Relaxed surfaces of SrBa2B2N4 (Fd-3m)

Miller indices refer to the conventional cell with roughly a = 15.8 Å. A slab's termination, or an adsorbate's site, needn't be the most stable one. Unless it was free, the lattice is the bulk crystal's, which may come from another functional.

A (100) slab (24 B, 24 Ba, 48 N and 12 Sr atoms), relaxed in r2SCAN with the first 46 atoms held:
108
Lattice="11.2049 0 0 0 11.2049 0 0 0 31.6462" pbc="T T F"
N 5.602 5.602 12.422
N 0 0 12.577
Sr 5.602 0 13.842
N 3.805 1.797 13.842
N 7.4 1.797 13.842
B 2.858 2.745 13.842
B 8.347 2.745 13.842
N 1.907 3.696 13.842
N 9.298 3.696 13.842
B 5.602 5.602 13.763
N 1.907 7.509 13.842
N 9.298 7.509 13.842
B 2.858 8.46 13.842
B 8.347 8.46 13.842
N 3.805 9.408 13.842
N 7.4 9.408 13.842
B 0 0 13.922
N 5.602 5.602 15.107
N 0 0 15.262
Ba 0 3.001 15.682
Ba 0 8.204 15.682
Ba 2.801 0 15.823
Ba 8.404 0 15.823
Sr 2.801 5.602 15.823
Sr 8.404 5.602 15.823
Ba 5.602 3.001 15.965
Ba 5.602 8.204 15.965
N 5.602 0 16.384
N 0 5.602 16.539
B 5.602 0 17.724
Sr 0 0 17.804
N 1.797 1.797 17.804
N 9.408 1.797 17.804
B 2.745 2.745 17.804
B 8.46 2.745 17.804
N 3.696 3.696 17.804
N 7.509 3.696 17.804
N 3.696 7.509 17.804
N 7.509 7.509 17.804
B 2.745 8.46 17.804
B 8.46 8.46 17.804
N 1.797 9.408 17.804
N 9.408 9.408 17.804
B 0 5.602 17.884
N 5.602 0 19.069
N 0 5.602 19.224
Ba 2.757 5.602 8.042
Sr 2.824 0 8.178
Ba 10.831 2.956 8.385
Ba 10.831 8.249 8.385
N 0.276 5.602 8.499
N 4.992 0 8.738
N 1.843 1.95 9.461
N 1.843 9.255 9.461
B 2.751 2.937 9.635
B 2.751 8.268 9.635
N 3.596 3.967 9.799
Sr 5.749 5.602 9.828
N 3.596 7.238 9.799
B 0.153 5.602 9.854
B 5.357 0 10.008
N 7.375 3.815 10.065
N 7.375 7.39 10.065
B 8.42 3.02 10.171
B 8.42 8.185 10.171
N 9.537 2.278 10.33
N 9.537 8.927 10.33
N 0.069 5.602 11.18
N 5.642 0 11.332
Ba 8.598 0 11.562
Ba 2.552 0 11.728
Ba 5.546 2.726 11.687
Ba 5.546 8.479 11.687
Ba 2.711 5.602 12.043
Ba 8.561 5.602 11.954
Sr 11.14 2.945 12.149
Sr 11.14 8.259 12.149
Sr 5.537 2.945 19.497
Sr 5.537 8.259 19.497
Ba 8.313 5.602 19.603
Ba 2.958 5.602 19.692
Ba 8.155 0 19.918
Ba 11.148 2.726 19.959
Ba 11.148 8.479 19.959
Ba 2.995 0 20.084
N 0.039 0 20.314
N 5.671 5.602 20.466
N 3.935 2.278 21.316
N 3.935 8.927 21.316
B 2.818 3.02 21.476
B 2.818 8.185 21.476
B 10.959 0 21.638
N 1.773 3.815 21.581
N 1.773 7.39 21.581
N 9.198 3.967 21.847
Sr 0.146 5.602 21.819
B 5.756 5.602 21.792
N 9.198 7.238 21.847
B 8.354 2.937 22.011
B 8.354 8.268 22.011
N 7.445 1.95 22.185
N 7.445 9.255 22.185
N 10.594 0 22.908
N 5.878 5.602 23.147
Ba 5.228 2.956 23.261
Ba 5.228 8.249 23.261
Sr 8.426 0 23.468
Ba 8.36 5.602 23.605

A (100) slab (24 B, 24 Ba, 48 N and 12 Sr atoms), relaxed in r2SCAN with the first 46 atoms held:
108
Lattice="11.2049 0 0 0 11.2049 0 0 0 31.5046" pbc="T T F"
N 5.602 5.602 12.422
N 0 0 12.577
Sr 5.602 0 13.842
N 3.805 1.797 13.842
N 7.4 1.797 13.842
B 2.858 2.745 13.842
B 8.347 2.745 13.842
N 1.907 3.696 13.842
N 9.298 3.696 13.842
B 5.602 5.602 13.763
N 1.907 7.509 13.842
N 9.298 7.509 13.842
B 2.858 8.46 13.842
B 8.347 8.46 13.842
N 3.805 9.408 13.842
N 7.4 9.408 13.842
B 0 0 13.922
N 5.602 5.602 15.107
N 0 0 15.262
Ba 0 3.001 15.682
Ba 0 8.204 15.682
Ba 2.801 0 15.823
Ba 8.404 0 15.823
Sr 2.801 5.602 15.823
Sr 8.404 5.602 15.823
Ba 5.602 3.001 15.965
Ba 5.602 8.204 15.965
N 5.602 0 16.384
N 0 5.602 16.539
B 5.602 0 17.724
Sr 0 0 17.804
N 1.797 1.797 17.804
N 9.408 1.797 17.804
B 2.745 2.745 17.804
B 8.46 2.745 17.804
N 3.696 3.696 17.804
N 7.509 3.696 17.804
N 3.696 7.509 17.804
N 7.509 7.509 17.804
B 2.745 8.46 17.804
B 8.46 8.46 17.804
N 1.797 9.408 17.804
N 9.408 9.408 17.804
B 0 5.602 17.884
N 5.602 0 19.069
N 0 5.602 19.224
Ba 2.63 5.602 8.023
Ba 8.575 5.602 8.023
Sr 3.237 0 8.22
Sr 7.968 0 8.22
Ba 0 2.485 8.362
Ba 0 8.72 8.362
N 0 5.602 8.498
N 5.602 0 8.649
N 2.092 1.798 9.707
N 9.113 1.798 9.707
N 2.092 9.407 9.707
N 9.113 9.407 9.707
B 2.879 2.89 9.787
B 8.326 2.89 9.787
B 2.879 8.315 9.787
B 8.326 8.315 9.787
N 3.625 3.996 9.862
N 7.58 3.996 9.862
B 0 5.602 9.859
Sr 5.602 5.602 9.89
N 3.625 7.209 9.862
N 7.58 7.209 9.862
B 5.602 0 9.981
N 0 5.602 11.195
N 5.602 0 11.322
Ba 2.537 0 11.847
Ba 8.668 0 11.847
Ba 5.602 2.722 11.76
Ba 5.602 8.483 11.76
Ba 2.739 5.602 12.094
Ba 8.466 5.602 12.094
Sr 0 3.056 12.217
Sr 0 8.149 12.217
Sr 5.602 2.95 19.603
Sr 5.602 8.255 19.603
Ba 2.913 5.602 19.807
Ba 8.292 5.602 19.807
Ba 0 2.829 19.95
Ba 0 8.376 19.95
Ba 3.098 0 20.312
Ba 8.107 0 20.312
N 0 0 20.356
N 5.602 5.602 20.35
N 3.923 2.33 21.472
N 7.282 2.33 21.472
N 3.923 8.875 21.472
N 7.282 8.875 21.472
B 2.816 3.078 21.628
B 8.389 3.078 21.628
B 2.816 8.127 21.628
B 8.389 8.127 21.628
B 0 0 21.699
N 1.753 3.876 21.653
N 9.452 3.876 21.653
B 5.602 5.602 21.689
N 1.753 7.329 21.653
N 9.452 7.329 21.653
Sr 0 5.602 22.299
N 0 0 23.029
N 5.602 5.602 23.026
Ba 5.602 3.047 23.312
Ba 5.602 8.158 23.312

A (311) slab (36 B, 36 Ba, 72 N and 18 Sr atoms), relaxed in r2SCAN with the first 96 atoms held:
162
Lattice="11.2049 0 0 -5.6025 18.5813 0 0 0 33.0265" pbc="T T F"
N 3.696 3.343 12.419
N 7.509 3.343 12.419
Ba 0 8.325 12.422
Ba 5.602 8.205 12.678
N -3.805 13.45 12.804
N 3.805 13.45 12.804
Ba -2.601 17.676 12.763
Ba 2.601 17.676 12.763
N 5.602 17.498 13.142
B -2.858 14.307 13.208
B 2.858 14.307 13.208
B 0 5.034 13.304
N 0 11.219 13.322
N -1.907 15.167 13.614
N 1.907 15.167 13.614
Ba 0 1.689 13.83
Sr 5.602 1.689 13.83
Ba -2.801 10.98 13.83
Ba 2.801 10.98 13.83
N 3.696 6.792 14.045
N 7.509 6.792 14.045
N 5.602 10.741 14.337
B 5.602 16.926 14.355
N 0 4.462 14.517
B 2.745 7.652 14.451
B 8.46 7.652 14.451
Ba 3.001 4.283 14.896
Ba 8.204 4.283 14.896
N -1.797 8.51 14.855
N 1.797 8.51 14.855
Ba 0 13.755 14.981
N 3.696 0.036 15.24
N 7.509 0.036 15.24
Ba 5.602 13.634 15.237
B 5.602 10.169 15.549
B 2.745 0.896 15.645
B 8.46 0.896 15.645
Sr 0 10.135 15.621
N 5.602 16.353 15.571
N 5.602 3.918 15.672
N 1.797 1.753 16.049
N 9.408 1.753 16.049
Ba 0 6.757 16.218
Sr 5.602 6.757 16.218
Sr -2.801 16.047 16.218
Sr 2.801 16.047 16.218
N -1.797 11.761 16.388
N 1.797 11.761 16.388
Sr 0 3.378 16.816
N 5.602 9.596 16.765
B -2.745 12.618 16.792
B 2.745 12.618 16.792
B 5.602 3.344 16.888
N 0 15.742 16.866
N -3.696 13.478 17.197
N 3.696 13.478 17.197
Ba 0 18.461 17.2
Ba 3.001 9.23 17.541
Ba 8.204 9.23 17.541
Ba 5.602 18.34 17.456
N 1.797 5.004 17.582
N 9.408 5.004 17.582
N 0 9.052 17.92
B 2.745 5.861 17.986
B 8.46 5.861 17.986
N 5.602 2.773 18.1
B 0 15.169 18.082
N 3.696 6.721 18.392
N 7.509 6.721 18.392
Ba 2.801 2.534 18.607
Ba 8.404 2.534 18.607
Ba 0 11.824 18.607
Sr 5.602 11.824 18.607
N -3.696 16.928 18.823
N 3.696 16.928 18.823
N 0 2.295 19.115
B 0 8.48 19.132
B -2.745 17.788 19.229
B 2.745 17.788 19.229
N 0 14.597 19.295
N 3.805 0.064 19.633
N 7.4 0.064 19.633
Ba -3.001 14.419 19.674
Ba 3.001 14.419 19.674
Ba 5.602 5.309 19.759
Ba 0 5.188 20.015
N 3.696 10.171 20.018
N 7.509 10.171 20.018
B 0 1.723 20.327
N 0 7.907 20.349
Sr 5.602 1.689 20.399
B -2.745 11.031 20.423
B 2.745 11.031 20.423
N 5.602 14.053 20.449
N -1.797 11.888 20.827
N 1.797 11.888 20.827
Ba 0 16.559 8.346
Sr 0 9.2 9.345
N 5.602 0.25 9.481
N -1.637 15.213 9.892
N 1.637 15.213 9.892
B -2.748 15.995 10.05
B 2.748 15.995 10.05
N -3.798 16.753 10.315
N 3.798 16.753 10.315
Ba -2.312 12.757 10.359
Ba 2.312 12.757 10.359
Ba 5.602 2.664 10.517
N -2.008 8.174 10.588
N 2.008 8.174 10.588
N 0 11.37 10.64
Sr 0 0.081 10.66
B 0 18.491 10.765
B 2.863 9.178 10.91
B 8.342 9.178 10.91
N 3.673 10.172 11.323
N 7.532 10.172 11.323
Ba 5.602 15.373 11.581
Sr 2.448 5.748 11.706
Sr 8.757 5.748 11.706
N 1.839 1.489 11.802
N 9.366 1.489 11.802
Sr 0 15.648 11.835
B 0 11.339 11.992
Sr 5.602 11.684 12.005
B 2.743 2.417 12.069
B 8.462 2.417 12.069
N 0 5.687 12.127
N 0 18.316 12.101
Sr 2.748 7.568 20.775
Sr 8.457 7.568 20.775
Sr 5.602 17.074 20.777
Ba 0 16.895 21.125
N 2.349 5.307 21.26
N 8.856 5.307 21.26
N 5.602 7.469 21.327
N 0 0.98 21.447
N 3.819 3.091 21.367
N 7.386 3.091 21.367
B 3.043 4.192 21.37
B 8.162 4.192 21.37
Sr 0 13.502 21.54
B 5.602 13.666 21.725
Ba 5.602 9.831 21.773
Ba 2.67 0.883 22.4
Ba 8.535 0.883 22.4
N -2.009 14.75 22.441
N 2.009 14.75 22.441
N 5.602 0.265 22.63
B 5.602 7.085 22.644
B -2.885 15.76 22.619
B 2.885 15.76 22.619
N -3.82 16.707 22.711
N 3.82 16.707 22.711
N 5.602 13.275 23.033
Ba -3.054 12.574 23.099
Ba 3.054 12.574 23.099
Ba 5.602 4.137 23.508
B 5.602 1.04 23.734
N 5.602 6.749 23.913
Ba 5.602 15.821 24.214
N 5.602 1.929 24.714

A (110) slab (24 B, 24 Ba, 48 N and 12 Sr atoms), relaxed in r2SCAN with the first 46 atoms held:
108
Lattice="11.2049 0 0 0 15.8462 0 0 0 25.2078" pbc="T T F"
Sr 0 0 11.705
B 5.602 0.08 11.705
N 5.602 1.42 11.705
Ba 2.801 1.981 11.705
Ba 8.404 1.981 11.705
N 0 2.541 11.705
B 0 3.882 11.705
Sr 5.602 3.962 11.705
N 0 5.226 11.705
Ba 2.601 6.084 11.705
Ba 8.604 6.084 11.705
N 5.602 6.503 11.705
B 5.602 7.843 11.705
N 5.602 9.188 11.705
Sr 2.801 9.904 11.705
Sr 8.404 9.904 11.705
N 0 10.62 11.705
B 0 11.964 11.705
N 0 13.305 11.705
Ba 3.001 13.724 11.705
Ba 8.204 13.724 11.705
N 5.602 14.581 11.705
N 1.797 0 13.502
N 9.408 0 13.502
N 3.805 3.962 13.502
N 7.4 3.962 13.502
N 1.907 7.923 13.612
N 9.298 7.923 13.612
N 3.696 11.885 13.612
N 7.509 11.885 13.612
Ba 0 9.762 14.306
Ba 5.602 10.045 14.306
B 2.745 0 14.45
B 8.46 0 14.45
B 2.858 3.962 14.45
B 8.347 3.962 14.45
Sr 0 5.942 14.507
Ba 5.602 5.942 14.507
Ba 0 13.865 14.507
Sr 5.602 13.865 14.507
B 2.858 7.923 14.563
B 8.347 7.923 14.563
B 2.745 11.885 14.563
B 8.46 11.885 14.563
Ba 5.602 1.839 14.707
Ba 0 2.122 14.707
N 3.948 7.873 8.475
N 7.257 7.873 8.475
N 1.654 11.934 8.475
N 9.551 11.934 8.475
Ba 5.602 5.925 8.62
Ba 0 13.882 8.62
Ba 5.602 1.665 8.731
Ba 0 2.297 8.731
N 1.613 4.344 8.75
N 9.592 4.344 8.75
N 3.989 15.464 8.75
N 7.216 15.464 8.75
Ba 0 9.938 8.976
Ba 5.602 9.87 8.976
Sr 0 6.147 9.196
B 2.861 7.979 9.223
B 8.344 7.979 9.223
B 2.741 11.829 9.223
B 8.464 11.829 9.223
Sr 5.602 13.661 9.196
B 2.795 4.065 9.267
B 8.41 4.065 9.267
B 2.807 15.743 9.267
B 8.398 15.743 9.267
N 1.664 0.153 9.929
N 9.541 0.153 9.929
N 3.938 3.809 9.929
N 7.266 3.809 9.929
N 1.821 8.073 10.078
N 9.384 8.073 10.078
N 3.782 11.734 10.078
N 7.423 11.734 10.078
N 3.629 0.018 15.492
N 7.576 0.018 15.492
N 1.974 3.943 15.492
N 9.231 3.943 15.492
N 3.722 7.883 15.631
N 7.483 7.883 15.631
N 1.88 11.924 15.631
N 9.325 11.924 15.631
Sr 2.801 1.981 16.943
Sr 8.404 1.981 16.943
N 0 6.782 16.904
N 5.602 13.025 16.904
B 0 8.11 17.12
Ba 2.801 9.904 17.122
Ba 8.404 9.904 17.122
B 5.602 11.698 17.12
N 0 1.228 17.194
N 5.602 2.733 17.194
Ba 2.546 5.843 17.179
Ba 8.659 5.843 17.179
N 0 9.449 17.231
N 5.602 10.359 17.231
Ba 3.057 13.965 17.179
Ba 8.148 13.965 17.179
B 5.602 4.075 17.303
N 5.602 5.428 17.305
N 0 14.38 17.305
B 0 15.732 17.303
Sr 5.602 7.861 17.39
Sr 0 11.947 17.39

A (331) slab (36 B, 36 Ba, 72 N and 18 Sr atoms), relaxed in r2SCAN with the first 69 atoms held:
162
Lattice="11.2049 0 0 5.6025 24.4206 0 0 0 28.7756" pbc="T T F"
Ba 8.204 14.919 12.247
Ba 14.206 14.919 12.247
N 11.205 15.327 12.151
Ba 11.205 2.754 12.442
N 5.602 14.084 12.444
Ba 5.602 2.479 12.507
B 2.745 0.63 12.68
B 8.46 0.63 12.68
N 1.907 4.704 12.696
N 9.298 4.704 12.696
Sr 11.205 12.853 12.734
B 5.602 12.775 12.753
N 9.298 21.002 12.773
N 13.112 21.002 12.773
N 5.602 11.471 13.06
Ba 2.801 10.925 13.189
Ba 8.404 10.925 13.189
Ba 5.602 23.135 13.189
Sr 11.205 23.135 13.189
N 11.205 10.379 13.317
N 3.696 0.848 13.605
N 7.509 0.848 13.605
Sr 5.602 8.997 13.643
B 11.205 9.075 13.625
N 7.509 17.146 13.682
N 14.901 17.146 13.682
B 8.347 21.22 13.698
B 14.063 21.22 13.698
N 11.205 7.766 13.933
Ba 5.602 19.096 13.935
Ba 11.205 19.371 13.87
Ba 2.601 6.931 14.13
Ba 8.604 6.931 14.13
N 5.602 6.523 14.226
B 5.602 5.219 14.534
N 9.408 13.265 14.484
N 13.002 13.265 14.484
B 8.46 17.364 14.607
B 13.95 17.364 14.607
N 7.4 21.438 14.621
N 15.01 21.438 14.621
N 5.602 3.91 14.842
Sr 2.801 3.213 15.006
Sr 8.404 3.213 15.006
Sr 5.602 15.424 15.006
Ba 11.205 15.424 15.006
N 11.205 2.516 15.171
N 3.805 9.409 15.392
N 7.4 9.409 15.392
B 8.46 13.483 15.406
B 13.95 13.483 15.406
B 11.205 1.208 15.479
N 9.408 17.582 15.529
N 13.002 17.582 15.529
N 5.602 24.324 15.787
Ba 8.604 23.916 15.883
Ba 13.806 23.916 15.883
Ba 11.205 11.476 16.143
Ba 5.602 11.751 16.078
N 11.205 23.081 16.08
B 2.858 9.627 16.315
B 8.347 9.627 16.315
N 3.696 13.701 16.331
N 7.509 13.701 16.331
N 1.907 5.579 16.408
N 9.298 5.579 16.408
B 11.205 21.772 16.388
Sr 5.602 21.85 16.37
N 11.205 20.468 16.696
N 5.602 5.194 7.079
B 5.602 6.277 7.849
Ba 2.595 6.339 8.705
Ba 8.61 6.339 8.705
N 5.602 7.113 8.916
Sr 5.602 3.959 9.099
N 11.205 5.071 9.177
B 11.205 3.744 9.258
N 11.205 2.387 9.446
N 3.905 11.82 9.469
N 7.3 11.82 9.469
N 5.602 1.489 9.684
Ba 2.751 2.121 9.653
Ba 8.454 2.121 9.653
Sr 5.602 13.367 9.734
Ba 5.602 9.757 9.847
Sr 5.602 24.411 10.02
B 5.602 0.218 10.116
N 9.511 8.047 10.345
N 12.899 8.047 10.345
Ba 11.205 10.303 10.314
B 2.88 12.129 10.266
B 8.325 12.129 10.266
N 5.602 22.031 10.516
N 3.607 4.339 10.627
N 7.598 4.339 10.627
Ba 8.665 22.436 10.676
Ba 13.745 22.436 10.676
N 11.205 23.398 10.652
B 5.602 20.715 10.849
B 2.762 8.306 11.116
B 8.443 8.306 11.116
N 9.297 12.413 11.152
N 13.113 12.413 11.152
N 5.602 19.445 11.289
Ba 5.602 6.408 11.527
Sr 11.205 6.488 11.503
N 1.891 0.367 11.638
N 9.314 0.367 11.638
B 2.751 4.537 11.673
B 8.454 4.537 11.673
N 11.205 17.986 11.65
Sr 8.482 18.696 11.833
Sr 13.928 18.696 11.833
N 3.819 8.507 11.906
N 7.386 8.507 11.906
B 11.205 16.633 11.86
Sr 11.205 7.398 16.603
N 3.755 1.827 16.983
N 7.45 1.827 16.983
N 5.602 16.767 17.009
B 5.602 18.109 17.039
N 5.602 19.437 16.986
B 2.942 5.779 17.248
B 8.263 5.779 17.248
Ba 5.602 7.731 17.247
N 9.295 9.982 17.208
N 13.115 9.982 17.208
Ba 8.432 20.133 17.186
Ba 13.978 20.133 17.186
Sr 11.205 17.961 17.439
Ba 11.205 3.846 17.719
Ba 5.602 3.883 17.733
Ba 8.081 16.066 17.661
Ba 14.329 16.066 17.661
N 11.205 15.261 17.76
B 2.741 1.973 17.865
B 8.464 1.973 17.865
N 4.009 5.96 18.004
N 7.196 5.96 18.004
N 7.238 22.367 18.136
N 15.172 22.367 18.136
Sr 5.602 0.209 18.229
B 11.205 13.997 18.168
Sr 8.811 11.943 18.449
Sr 13.599 11.943 18.449
N 11.205 12.716 18.614
N 1.689 2.102 18.657
N 9.516 2.102 18.657
B 8.388 22.702 18.755
B 14.022 22.702 18.755
Ba 11.205 0.169 18.902
N 9.602 23.001 19.179
N 12.808 23.001 19.179
N 9.52 17.417 19.361
N 12.889 17.417 19.361
B 8.804 18.518 19.709
B 13.606 18.518 19.709
Ba 5.602 20.544 19.733
N 8.125 19.641 19.82
N 14.285 19.641 19.82
Ba 11.205 21.234 19.964
Ba 11.205 16.029 20.454
